Relaxed structures from a DFT study of these cases:
- tetrakis(dimethylamido)zirconium adsorbed on amorphous Al2O3 with 7.2 OH per nm²
- the reaction O-H* + Zr(NMe2)4 → O-Zr(NMe2)3* + HNMe2 (Zr(NMe2)4 = tetrakis(dimethylamido)zirconium) on amorphous Al2O3 with 7.2 OH per nm²
- the reaction Zr(NMe2)4 → Zr(NMe2)3* + NMe2* (Zr(NMe2)4 = tetrakis(dimethylamido)zirconium) on amorphous Al2O3 with 7.2 OH per nm²

They can include metastable forms and reference structures, such as a clean host or a free molecule. Learned potentials proposed many of the starting structures, and made any amorphous part.

A slab (Al36C6H31N3O61Zr), relaxed in r2SCAN+rVV10 with the first 52 atoms held:
138
Lattice="10.3634 0 0 -0.0736 10.699 0 0 0 35" pbc="T T F"
H 0.559 4.656 6
H 9.607 0.713 6.198
H 5.632 10.403 6.731
O 0.467 5.129 6.828
O 9.748 10.666 6.761
H 9.216 6.821 7.071
O 5.081 10.394 7.52
H 5.85 3.325 7.611
H 1.074 0.032 7.696
O 8.667 6.339 7.703
O 9.895 2.857 7.856
O 7.309 9.059 7.923
O 7.394 1.112 8.008
O 5.21 2.731 8.013
O 2.407 3.369 8.13
Al 9.449 4.684 8.081
Al 1.776 5.05 8.104
O 2.843 6.349 8.106
Al 8.641 10.293 8.097
O 1.708 0.529 8.281
Al 1.059 2.227 8.485
Al 5.694 1.061 8.626
O 7.882 4.029 8.639
O 9.609 8.793 8.656
Al 8.473 2.212 8.85
Al 5.698 9.097 8.78
Al 8.071 7.672 8.858
O 3.776 9.044 9.201
Al 3.864 3.176 9.336
O 0.419 4.942 9.326
O 9.387 0.712 9.424
Al 3.141 7.388 9.432
O 4.031 1.361 9.509
O 6.329 7.542 9.528
Al 2.936 10.63 9.5
O 5.972 10.427 9.972
Al 6.879 4.149 10.114
O 0.801 2.328 10.245
O 5.134 4.168 10.174
Al 10.305 8.272 10.16
O 1.593 7.613 10.329
O 9.011 7.104 10.36
O 7.605 2.534 10.503
O 2.728 4.054 10.619
Al 0.226 0.58 10.739
O 4.096 6.629 10.674
Al 0.954 4.024 10.782
O 1.936 10.629 10.955
O 7.274 5.504 11.122
Al 5.875 6.843 11.183
O 9.971 9.604 11.252
Al 4.009 4.947 11.604
Al 5.916 10.131 11.648
Al 8.886 5.942 11.709
O 10.024 4.53 11.936
Al 8.053 1.828 12.084
Al 1.997 7.259 12.075
O 9.766 1.317 12.223
O 6.387 8.444 12.195
O 4.411 10.535 12.502
O 6.911 0.585 12.574
O 2.465 5.638 12.565
O 5.231 5.977 12.613
O 4.541 3.549 12.749
O 0.276 7.426 12.658
Al 2.574 10.382 12.681
Al 10.098 9.12 12.899
O 2.764 8.52 13.045
O 7.743 3.13 13.243
O 2.318 1.423 13.324
O 8.594 5.962 13.508
O 0.909 10.2 13.522
Al 0.446 1.186 13.706
Al 3.509 2.589 13.827
Al 6.047 3.328 13.763
Al 9.516 4.351 13.79
Al 7.065 8.442 13.878
O 8.817 8.644 13.985
Al 5.35 0.219 14.059
Al 2.229 5.334 14.308
Al 5.126 6.116 14.314
O 0.218 2.897 14.36
Al 9.952 6.984 14.408
O 5.098 1.908 14.49
O 0.5 5.441 14.515
H 1.153 3.261 14.659
O 2.591 3.714 14.775
O 6.63 9.954 14.766
O 6.004 4.683 14.882
O 3.485 6.533 14.864
O 6.452 7.142 14.876
Al 2.861 8.304 14.906
O 3.88 9.992 14.896
O 9.508 0.837 14.971
O 1.019 7.97 15.15
O 8.629 4.17 15.449
Al 7.484 5.642 15.488
Al 8.104 10.552 15.594
Al 9.198 2.452 15.803
H 3.881 10.021 15.872
O 8.965 6.763 15.966
H 0.935 8.023 16.112
O 7.649 1.471 16.285
H 8.74 7.643 16.351
O 3.058 8.569 16.671
O 8.527 9.372 16.806
H 6.996 1.665 16.957
H 6.393 3.503 17.164
H 3.318 7.83 17.22
O 9.965 2.916 17.28
N 7.192 5.441 17.387
H 2.729 5.907 17.548
H 9.175 9.641 17.46
H 5.205 4.711 17.6
Zr 9.413 4.733 17.719
C 6.243 4.394 17.774
H 2.011 4.334 17.883
H 5.857 6.988 17.974
H 7.548 7.46 17.968
N 0.677 5.936 18.101
H 1.203 8.003 18.077
C 2.01 5.381 18.199
C 6.875 6.63 18.185
C 0.576 7.278 18.621
H 9.901 7.63 18.576
H 6.354 4.139 18.833
H 2.403 5.426 19.227
H 8.471 2.263 19.266
H 6.932 6.404 19.256
N 8.918 4.271 19.672
H 0.887 7.336 19.676
C 8.492 2.959 20.106
H 9.326 6.173 20.473
H 7.492 2.977 20.571
C 9.024 5.174 20.794
H 9.183 2.546 20.858
H 8.068 5.277 21.333
H 9.767 4.824 21.528

A slab (Al36C6H31N3O61Zr), relaxed in r2SCAN+rVV10 with the first 52 atoms held:
138
Lattice="10.3634 0 0 -0.0736 10.699 0 0 0 35" pbc="T T F"
H 0.559 4.656 6
H 9.607 0.713 6.198
H 5.632 10.403 6.731
O 0.467 5.129 6.828
O 9.748 10.666 6.761
H 9.216 6.821 7.071
O 5.081 10.394 7.52
H 5.85 3.325 7.611
H 1.074 0.032 7.696
O 8.667 6.339 7.703
O 9.895 2.857 7.856
O 7.309 9.059 7.923
O 7.394 1.112 8.008
O 5.21 2.731 8.013
O 2.407 3.369 8.13
Al 9.449 4.684 8.081
Al 1.776 5.05 8.104
O 2.843 6.349 8.106
Al 8.641 10.293 8.097
O 1.708 0.529 8.281
Al 1.059 2.227 8.485
Al 5.694 1.061 8.626
O 7.882 4.029 8.639
O 9.609 8.793 8.656
Al 8.473 2.212 8.85
Al 5.698 9.097 8.78
Al 8.071 7.672 8.858
O 3.776 9.044 9.201
Al 3.864 3.176 9.336
O 0.419 4.942 9.326
O 9.387 0.712 9.424
Al 3.141 7.388 9.432
O 4.031 1.361 9.509
O 6.329 7.542 9.528
Al 2.936 10.63 9.5
O 5.972 10.427 9.972
Al 6.879 4.149 10.114
O 0.801 2.328 10.245
O 5.134 4.168 10.174
Al 10.305 8.272 10.16
O 1.593 7.613 10.329
O 9.011 7.104 10.36
O 7.605 2.534 10.503
O 2.728 4.054 10.619
Al 0.226 0.58 10.739
O 4.096 6.629 10.674
Al 0.954 4.024 10.782
O 1.936 10.629 10.955
O 7.274 5.504 11.122
Al 5.875 6.843 11.183
O 9.971 9.604 11.252
Al 4.009 4.947 11.604
Al 5.914 10.131 11.648
Al 8.883 5.943 11.706
O 10.014 4.525 11.926
Al 8.052 1.823 12.082
Al 2.005 7.263 12.078
O 9.764 1.303 12.231
O 6.39 8.45 12.201
O 4.412 10.537 12.501
O 6.913 0.581 12.576
O 2.456 5.635 12.558
O 5.23 5.973 12.609
O 4.535 3.544 12.741
O 0.279 7.422 12.651
Al 2.578 10.37 12.697
Al 10.096 9.118 12.892
O 2.759 8.517 13.064
O 7.741 3.134 13.233
O 2.311 1.41 13.327
O 8.586 5.953 13.503
O 0.904 10.178 13.552
Al 0.446 1.174 13.716
Al 3.506 2.581 13.821
Al 6.04 3.331 13.754
Al 9.496 4.329 13.764
Al 7.073 8.462 13.885
O 8.828 8.621 13.975
Al 5.353 0.22 14.064
O 0.214 2.892 14.345
Al 2.218 5.333 14.301
Al 5.114 6.124 14.31
Al 9.972 6.979 14.386
O 5.104 1.912 14.485
O 0.48 5.407 14.509
H 1.154 3.261 14.632
O 2.578 3.706 14.759
O 6.654 9.979 14.791
O 5.993 4.686 14.873
O 3.479 6.512 14.859
O 6.453 7.147 14.857
Al 2.847 8.29 14.945
O 3.873 10.019 14.887
O 9.521 0.853 15.005
O 1.057 7.835 15.236
O 8.616 4.171 15.426
Al 7.474 5.644 15.434
Al 8.119 10.573 15.642
Al 9.244 2.483 15.836
O 8.972 6.756 15.946
H 3.88 10.055 15.862
H 1.053 7.346 16.125
H 8.755 7.647 16.322
O 7.732 1.479 16.404
O 3.237 8.574 16.658
O 8.595 9.346 16.789
H 7.133 1.66 17.128
O 10.079 3.105 17.224
H 6.608 3.497 17.182
H 9.462 9.493 17.178
H 2.226 4.662 17.265
H 3.093 7.877 17.296
N 7.244 5.492 17.354
Zr 9.548 4.959 17.508
N 0.908 6.276 17.606
H 5.752 6.984 17.638
H 5.345 4.598 17.686
C 6.414 4.372 17.8
H 3.027 6.1 17.888
H 7.399 7.563 17.853
C 2.101 5.504 17.951
C 6.745 6.706 18.02
H 1.403 8.188 18.421
H 10.056 7.774 18.459
C 0.701 7.354 18.567
H 6.606 4.129 18.853
H 2.053 5.103 18.977
H 6.652 6.55 19.098
H 9.909 2.678 19.55
N 9.333 4.694 19.544
H 0.799 7.011 19.607
H 8.72 6.664 20.004
C 9.511 3.426 20.231
C 8.842 5.687 20.476
H 8.559 3.057 20.646
H 7.867 5.4 20.901
H 10.203 3.534 21.08
H 9.532 5.815 21.323

A slab (Al36H14O61), relaxed in r2SCAN+rVV10 with the first 52 atoms held:
111
Lattice="10.3634 0 0 -0.0736 10.699 0 0 0 35" pbc="T T F"
H 0.559 4.656 6
H 9.607 0.713 6.198
H 5.632 10.403 6.731
O 0.467 5.129 6.828
O 9.748 10.666 6.761
H 9.216 6.821 7.071
O 5.081 10.394 7.52
H 5.85 3.325 7.611
H 1.074 0.032 7.696
O 8.667 6.339 7.703
O 9.895 2.857 7.856
O 7.309 9.059 7.923
O 7.394 1.112 8.008
O 5.21 2.731 8.013
O 2.407 3.369 8.13
Al 9.449 4.684 8.081
Al 1.776 5.05 8.104
O 2.843 6.349 8.106
Al 8.641 10.293 8.097
O 1.708 0.529 8.281
Al 1.059 2.227 8.485
Al 5.694 1.061 8.626
O 7.882 4.029 8.639
O 9.609 8.793 8.656
Al 8.473 2.212 8.85
Al 5.698 9.097 8.78
Al 8.071 7.672 8.858
O 3.776 9.044 9.201
Al 3.864 3.176 9.336
O 0.419 4.942 9.326
O 9.387 0.712 9.424
Al 3.141 7.388 9.432
O 4.031 1.361 9.509
O 6.329 7.542 9.528
Al 2.936 10.63 9.5
O 5.972 10.427 9.972
Al 6.879 4.149 10.114
O 0.801 2.328 10.245
O 5.134 4.168 10.174
Al 10.305 8.272 10.16
O 1.593 7.613 10.329
O 9.011 7.104 10.36
O 7.605 2.534 10.503
O 2.728 4.054 10.619
Al 0.226 0.58 10.739
O 4.096 6.629 10.674
Al 0.954 4.024 10.782
O 1.936 10.629 10.955
O 7.274 5.504 11.122
Al 5.875 6.843 11.183
O 9.971 9.604 11.252
Al 4.009 4.947 11.604
Al 5.879 10.12 11.641
Al 8.894 5.927 11.706
O 10.069 4.555 11.956
Al 8.005 1.817 12.092
Al 1.992 7.277 12.08
O 9.725 1.311 12.205
O 6.367 8.453 12.196
O 4.381 10.547 12.5
O 6.871 0.554 12.583
O 2.482 5.653 12.571
O 5.236 5.974 12.62
O 0.283 7.436 12.669
Al 2.548 10.4 12.684
O 4.491 3.602 12.81
Al 10.101 9.139 12.901
O 2.75 8.533 13.065
O 7.6 3.121 13.171
O 2.304 1.441 13.304
O 8.627 5.93 13.513
O 0.893 10.24 13.522
Al 0.377 1.227 13.718
Al 3.507 2.551 13.801
Al 6.013 3.346 13.807
Al 9.708 4.348 13.833
Al 7.074 8.516 13.875
Al 5.364 0.236 14.035
O 8.823 8.617 13.957
Al 2.261 5.399 14.304
Al 5.147 6.156 14.323
O 0.223 2.889 14.356
O 5.062 1.914 14.501
O 0.562 5.526 14.547
Al 9.957 7.048 14.456
O 2.589 3.718 14.811
O 6.502 7.154 14.805
O 6.626 9.996 14.793
H 1.632 3.346 14.864
O 6.039 4.727 14.933
O 3.503 6.558 14.887
Al 2.851 8.349 14.932
O 3.898 9.992 14.908
O 9.444 0.836 14.964
Al 7.661 5.628 15.104
O 0.994 8.051 15.171
O 8.652 4.152 15.351
Al 8.036 10.664 15.688
Al 9.274 2.525 15.792
O 8.864 6.761 15.941
H 3.922 10.053 15.88
H 0.869 8.313 16.092
O 7.639 1.601 16.319
H 8.564 7.603 16.342
O 3.003 8.611 16.694
O 8.404 9.406 16.831
H 7.002 1.888 16.972
O 10.207 2.633 17.237
H 3.071 7.858 17.28
H 0.179 1.863 17.693
H 8.858 9.599 17.65

A slab (Al36C8H38N4O61Zr), relaxed in r2SCAN+rVV10 with the first 52 atoms held:
148
Lattice="10.3634 0 0 -0.0736 10.699 0 0 0 35" pbc="T T F"
H 0.559 4.656 6
H 9.607 0.713 6.198
H 5.632 10.403 6.731
O 0.467 5.129 6.828
O 9.748 10.666 6.761
H 9.216 6.821 7.071
O 5.081 10.394 7.52
H 5.85 3.325 7.611
H 1.074 0.032 7.696
O 8.667 6.339 7.703
O 9.895 2.857 7.856
O 7.309 9.059 7.923
O 7.394 1.112 8.008
O 5.21 2.731 8.013
O 2.407 3.369 8.13
Al 9.449 4.684 8.081
Al 1.776 5.05 8.104
O 2.843 6.349 8.106
Al 8.641 10.293 8.097
O 1.708 0.529 8.281
Al 1.059 2.227 8.485
Al 5.694 1.061 8.626
O 7.882 4.029 8.639
O 9.609 8.793 8.656
Al 8.473 2.212 8.85
Al 5.698 9.097 8.78
Al 8.071 7.672 8.858
O 3.776 9.044 9.201
Al 3.864 3.176 9.336
O 0.419 4.942 9.326
O 9.387 0.712 9.424
Al 3.141 7.388 9.432
O 4.031 1.361 9.509
O 6.329 7.542 9.528
Al 2.936 10.63 9.5
O 5.972 10.427 9.972
Al 6.879 4.149 10.114
O 0.801 2.328 10.245
O 5.134 4.168 10.174
Al 10.305 8.272 10.16
O 1.593 7.613 10.329
O 9.011 7.104 10.36
O 7.605 2.534 10.503
O 2.728 4.054 10.619
Al 0.226 0.58 10.739
O 4.096 6.629 10.674
Al 0.954 4.024 10.782
O 1.936 10.629 10.955
O 7.274 5.504 11.122
Al 5.875 6.843 11.183
O 9.971 9.604 11.252
Al 4.009 4.947 11.604
Al 5.901 10.117 11.646
Al 8.891 5.91 11.694
O 10.061 4.537 11.948
Al 8.019 1.83 12.096
Al 2.004 7.291 12.087
O 9.734 1.289 12.216
O 6.374 8.44 12.207
O 2.457 5.65 12.542
O 4.387 10.541 12.488
O 6.884 0.565 12.587
O 5.239 5.975 12.628
O 0.317 7.505 12.692
Al 2.558 10.381 12.701
O 4.494 3.583 12.789
Al 10.05 9.164 12.88
O 2.773 8.531 13.094
O 7.651 3.122 13.213
O 2.275 1.423 13.313
O 8.676 6.005 13.461
O 0.867 10.213 13.584
Al 0.374 1.255 13.73
Al 3.503 2.541 13.784
Al 6.025 3.341 13.808
Al 9.582 4.411 13.864
Al 7.056 8.427 13.896
Al 5.347 0.223 14.032
O 8.807 8.668 13.985
Al 2.246 5.377 14.27
Al 5.191 6.095 14.346
O 0.142 2.924 14.369
Al 9.916 7.042 14.388
O 5.051 1.898 14.483
O 0.561 5.572 14.581
H 1.574 3.339 14.808
O 2.541 3.692 14.766
O 3.506 6.5 14.838
O 6.589 9.947 14.774
O 6.513 7.114 14.91
H 0.83 9.127 14.911
O 3.846 10.032 14.894
O 9.472 0.819 14.982
O 5.976 4.649 14.966
Al 2.966 8.284 14.964
O 0.973 8.222 15.287
O 8.637 4.208 15.445
Al 8.014 10.664 15.591
Al 9.209 2.526 15.781
Al 7.489 5.552 15.77
H 3.849 10.139 15.861
O 8.994 6.887 16
O 7.551 1.587 16.175
H 8.461 7.687 16.17
H 1.559 10.615 16.349
O 3.365 8.456 16.662
H 6.871 1.916 16.766
O 8.513 9.441 16.777
H 0.395 5.223 17.051
H 3.046 7.764 17.249
O 10.006 2.456 17.312
C 1.787 0.189 17.398
H 5.753 7.336 17.386
H 1.381 1.196 17.53
H 2.08 4.875 17.487
N 6.914 5.578 17.514
H 7.934 9.319 17.539
H 2.872 0.196 17.582
H 4.796 5.865 17.583
Zr 0.115 8.275 17.622
H 10.146 3.274 17.788
C 1.139 5.324 17.844
H 6.012 3.679 17.913
C 5.752 6.356 17.869
H 7.797 3.738 18.027
C 6.883 4.313 18.204
N 1.314 6.709 18.224
N 1.055 9.949 18.289
H 0.821 4.719 18.711
H 5.695 6.519 18.958
H 3.158 6.33 19.197
N 9.225 8.093 19.248
H 6.798 4.45 19.294
H 8.695 10.135 19.317
C 2.19 6.818 19.38
H 9.533 6.043 19.586
H 2.38 7.864 19.625
H 7.33 9.006 19.58
C 1.174 10.403 19.66
H 0.798 0.698 19.788
C 8.407 9.177 19.758
H 7.888 6.591 19.893
C 8.946 6.871 19.979
H 2.232 10.482 19.952
H 1.743 6.333 20.261
H 0.688 9.704 20.341
H 8.52 9.278 20.847
H 9.179 6.99 21.048

A slab (Al36C8H38N4O61Zr), relaxed in r2SCAN+rVV10 with the first 52 atoms held:
148
Lattice="10.3634 0 0 -0.0736 10.699 0 0 0 35" pbc="T T F"
H 0.559 4.656 6
H 9.607 0.713 6.198
H 5.632 10.403 6.731
O 0.467 5.129 6.828
O 9.748 10.666 6.761
H 9.216 6.821 7.071
O 5.081 10.394 7.52
H 5.85 3.325 7.611
H 1.074 0.032 7.696
O 8.667 6.339 7.703
O 9.895 2.857 7.856
O 7.309 9.059 7.923
O 7.394 1.112 8.008
O 5.21 2.731 8.013
O 2.407 3.369 8.13
Al 9.449 4.684 8.081
Al 1.776 5.05 8.104
O 2.843 6.349 8.106
Al 8.641 10.293 8.097
O 1.708 0.529 8.281
Al 1.059 2.227 8.485
Al 5.694 1.061 8.626
O 7.882 4.029 8.639
O 9.609 8.793 8.656
Al 8.473 2.212 8.85
Al 5.698 9.097 8.78
Al 8.071 7.672 8.858
O 3.776 9.044 9.201
Al 3.864 3.176 9.336
O 0.419 4.942 9.326
O 9.387 0.712 9.424
Al 3.141 7.388 9.432
O 4.031 1.361 9.509
O 6.329 7.542 9.528
Al 2.936 10.63 9.5
O 5.972 10.427 9.972
Al 6.879 4.149 10.114
O 0.801 2.328 10.245
O 5.134 4.168 10.174
Al 10.305 8.272 10.16
O 1.593 7.613 10.329
O 9.011 7.104 10.36
O 7.605 2.534 10.503
O 2.728 4.054 10.619
Al 0.226 0.58 10.739
O 4.096 6.629 10.674
Al 0.954 4.024 10.782
O 1.936 10.629 10.955
O 7.274 5.504 11.122
Al 5.875 6.843 11.183
O 9.971 9.604 11.252
Al 4.009 4.947 11.604
Al 5.897 10.118 11.645
Al 8.892 5.933 11.711
O 10.047 4.535 11.941
Al 8.03 1.821 12.085
Al 1.998 7.281 12.074
O 9.738 1.296 12.233
O 6.374 8.439 12.203
O 4.39 10.55 12.498
O 6.881 0.575 12.578
O 2.48 5.655 12.557
O 5.237 5.966 12.616
O 0.297 7.447 12.664
Al 2.549 10.39 12.682
O 4.529 3.56 12.754
Al 10.106 9.133 12.904
O 2.765 8.536 13.055
O 7.685 3.115 13.22
O 2.303 1.436 13.321
O 8.634 5.977 13.494
O 0.898 10.232 13.527
Al 0.396 1.222 13.749
Al 3.54 2.536 13.764
Al 6.043 3.357 13.765
Al 9.581 4.371 13.824
Al 7.082 8.432 13.884
Al 5.369 0.212 14.036
O 8.828 8.643 13.987
Al 2.238 5.41 14.286
Al 5.162 6.131 14.318
O 0.128 2.89 14.391
Al 9.93 7.006 14.427
O 5.094 1.905 14.493
O 0.534 5.485 14.524
O 2.581 3.707 14.723
H 1.63 3.344 14.77
O 6.625 9.945 14.754
O 5.973 4.676 14.917
O 3.509 6.55 14.859
O 6.491 7.126 14.883
Al 2.859 8.33 14.921
O 3.901 9.986 14.914
O 9.553 0.795 15.1
O 1.014 8 15.151
O 8.611 4.196 15.421
Al 7.502 5.608 15.583
Al 8.064 10.58 15.615
Al 9.155 2.515 15.725
H 3.927 10.022 15.888
O 8.969 6.772 16.015
O 7.559 1.538 16.149
H 0.92 8.154 16.101
H 6.665 1.845 16.313
H 8.69 7.643 16.383
H 1.186 4.422 16.599
O 3.009 8.581 16.691
O 8.369 9.377 16.829
H 2.458 5.599 16.99
H 3.163 7.831 17.267
O 9.726 2.939 17.366
H 5.218 4.373 17.354
C 1.8 4.814 17.404
H 5.408 6.809 17.428
H 6.679 3.388 17.491
N 7.058 5.461 17.45
H 8.996 9.541 17.535
H 2.466 3.999 17.741
C 6.213 4.319 17.815
H 6.971 7.567 17.762
C 6.374 6.672 17.937
H 10.105 2.316 17.989
Zr 9.259 5.038 18.384
N 0.966 5.309 18.465
H 0.169 7.912 18.48
H 6.081 4.265 18.903
H 7.761 2.356 19.01
H 6.168 6.599 19.009
H 2.39 6.698 19.209
H 9.24 8.868 19.272
C 9.888 7.979 19.36
C 1.785 5.832 19.533
N 9.097 6.782 19.524
H 2.494 5.071 19.894
C 8.15 2.588 20.001
N 8.849 3.856 20.023
H 0.172 8.175 20.23
H 8.816 1.761 20.298
H 1.176 6.152 20.376
H 7.527 7.808 20.503
H 7.305 2.58 20.706
C 8.207 6.956 20.654
H 7.602 6.063 20.816
C 9.443 4.064 21.328
H 9.957 5.023 21.373
H 10.174 3.275 21.564
H 8.768 7.16 21.581
H 8.683 4.048 22.123

A slab (Al36H14O61), relaxed in r2SCAN+rVV10 with the first 52 atoms held:
111
Lattice="10.3634 0 0 -0.0736 10.699 0 0 0 35" pbc="T T F"
H 0.559 4.656 6
H 9.607 0.713 6.198
H 5.632 10.403 6.731
O 0.467 5.129 6.828
O 9.748 10.666 6.761
H 9.216 6.821 7.071
O 5.081 10.394 7.52
H 5.85 3.325 7.611
H 1.074 0.032 7.696
O 8.667 6.339 7.703
O 9.895 2.857 7.856
O 7.309 9.059 7.923
O 7.394 1.112 8.008
O 5.21 2.731 8.013
O 2.407 3.369 8.13
Al 9.449 4.684 8.081
Al 1.776 5.05 8.104
O 2.843 6.349 8.106
Al 8.641 10.293 8.097
O 1.708 0.529 8.281
Al 1.059 2.227 8.485
Al 5.694 1.061 8.626
O 7.882 4.029 8.639
O 9.609 8.793 8.656
Al 8.473 2.212 8.85
Al 5.698 9.097 8.78
Al 8.071 7.672 8.858
O 3.776 9.044 9.201
Al 3.864 3.176 9.336
O 0.419 4.942 9.326
O 9.387 0.712 9.424
Al 3.141 7.388 9.432
O 4.031 1.361 9.509
O 6.329 7.542 9.528
Al 2.936 10.63 9.5
O 5.972 10.427 9.972
Al 6.879 4.149 10.114
O 0.801 2.328 10.245
O 5.134 4.168 10.174
Al 10.305 8.272 10.16
O 1.593 7.613 10.329
O 9.011 7.104 10.36
O 7.605 2.534 10.503
O 2.728 4.054 10.619
Al 0.226 0.58 10.739
O 4.096 6.629 10.674
Al 0.954 4.024 10.782
O 1.936 10.629 10.955
O 7.274 5.504 11.122
Al 5.875 6.843 11.183
O 9.971 9.604 11.252
Al 4.009 4.947 11.604
Al 5.879 10.12 11.64
Al 8.893 5.927 11.705
O 10.069 4.555 11.956
Al 8.005 1.817 12.092
Al 1.992 7.277 12.081
O 9.725 1.311 12.205
O 6.368 8.453 12.196
O 4.381 10.547 12.499
O 6.87 0.554 12.583
O 2.481 5.653 12.57
O 5.236 5.974 12.62
O 0.283 7.437 12.671
Al 2.548 10.4 12.684
O 4.489 3.603 12.81
Al 10.101 9.14 12.902
O 2.75 8.532 13.066
O 7.599 3.121 13.17
O 2.304 1.441 13.304
O 8.628 5.931 13.513
O 0.892 10.241 13.522
Al 0.376 1.228 13.717
Al 3.507 2.551 13.803
Al 6.012 3.348 13.806
Al 9.71 4.349 13.833
Al 7.075 8.517 13.875
Al 5.366 0.237 14.033
O 8.824 8.619 13.961
Al 2.262 5.397 14.302
Al 5.148 6.156 14.323
O 0.223 2.89 14.355
O 5.064 1.915 14.501
O 0.563 5.527 14.548
Al 9.959 7.049 14.457
O 2.59 3.718 14.813
O 6.502 7.154 14.805
O 6.627 9.998 14.792
H 1.635 3.345 14.87
O 6.04 4.728 14.933
O 3.503 6.556 14.884
Al 2.857 8.347 14.933
O 3.9 9.994 14.906
O 9.442 0.837 14.962
Al 7.661 5.628 15.103
O 0.997 8.053 15.176
O 8.652 4.152 15.349
Al 8.038 10.663 15.688
Al 9.277 2.525 15.792
O 8.863 6.759 15.941
H 3.93 10.053 15.878
H 0.854 8.335 16.088
O 7.647 1.598 16.33
H 8.564 7.601 16.343
O 3.037 8.605 16.691
O 8.409 9.402 16.827
H 6.996 1.889 16.967
O 10.224 2.638 17.228
H 3.063 7.852 17.28
H 0.129 1.873 17.731
H 8.799 9.598 17.678
